Relaxed structures: Pm-3m BaMoO3(100) on Fm-3m VN(100)

1 cell of BaMoO3(100) on 2 of VN(100), with [001] along [001]; the film is strained by +1.7% and +1.7% in the plane and −1.0% along its normal. The learned potential PET-MAD placed the film on the substrate, for up to three pairs of terminations. DFT then relaxed up to 6 Å on each side of the interface, with the rest of the substrate held and the rest of the film rigid, and the same atoms of each slab alone.

The interface (3 Ba, 3 Mo, 12 N, 9 O and 12 V atoms), relaxed in r2SCAN+rVV10:
39
Lattice="2.8987 2.8987 0 -2.8987 2.8987 0 0 0 35.84" pbc="T T F"
N -2.894 2.902 6.787
N 0.005 2.902 6.787
V -1.449 1.45 7.036
V 1.45 1.45 7.036
V 0.002 2.895 8.837
V 0.002 5.794 8.837
N -1.445 1.447 8.948
N -1.445 4.346 8.948
N 0 0 10.983
V -1.449 1.449 10.983
V 1.449 1.449 10.983
N 0 2.899 10.983
N 1.459 1.583 12.935
V -2.713 2.921 13.011
V -0.172 2.913 13.043
N 1.451 4.254 12.957
V -1.412 4.221 14.867
V -1.48 1.527 14.999
N 0.044 2.859 15.072
N 2.861 2.913 15.057
N -1.376 4.331 16.936
N 1.389 4.35 17.039
V 0.02 0.133 17.136
V 0.025 2.726 17.151
Mo 1.117 1.438 18.968
O -0.286 2.915 19.094
O 2.61 2.863 19.087
Ba 1.154 4.336 20.966
O 1.138 1.439 21.077
Mo 1.148 1.435 23.04
O -0.302 2.886 23.049
O 2.597 2.884 23.049
O 1.149 1.435 25.01
Ba 1.146 4.332 24.99
Mo 1.147 1.434 27.022
O -0.3 2.883 27.036
O 2.598 2.884 27.037
Ba 1.149 4.334 28.887
O 1.148 1.431 29.002

The strained slab of Pm-3m BaMoO3(100) alone (3 Ba, 3 Mo and 9 O atoms), relaxed in r2SCAN+rVV10:
15
Lattice="2.8987 2.8987 0 -2.8987 2.8987 0 0 0 23.04" pbc="T T F"
Mo 1.131 1.398 6.614
O -0.318 2.847 6.555
O 2.581 2.848 6.554
Ba 1.131 4.296 8.421
O 1.131 1.398 8.563
Mo 1.131 1.398 10.548
O -0.319 2.847 10.542
O 2.58 2.847 10.542
O 1.132 1.398 12.508
Ba 1.129 4.295 12.487
Mo 1.13 1.397 14.52
O -0.318 2.846 14.533
O 2.58 2.846 14.534
Ba 1.132 4.297 16.384
O 1.131 1.393 16.499
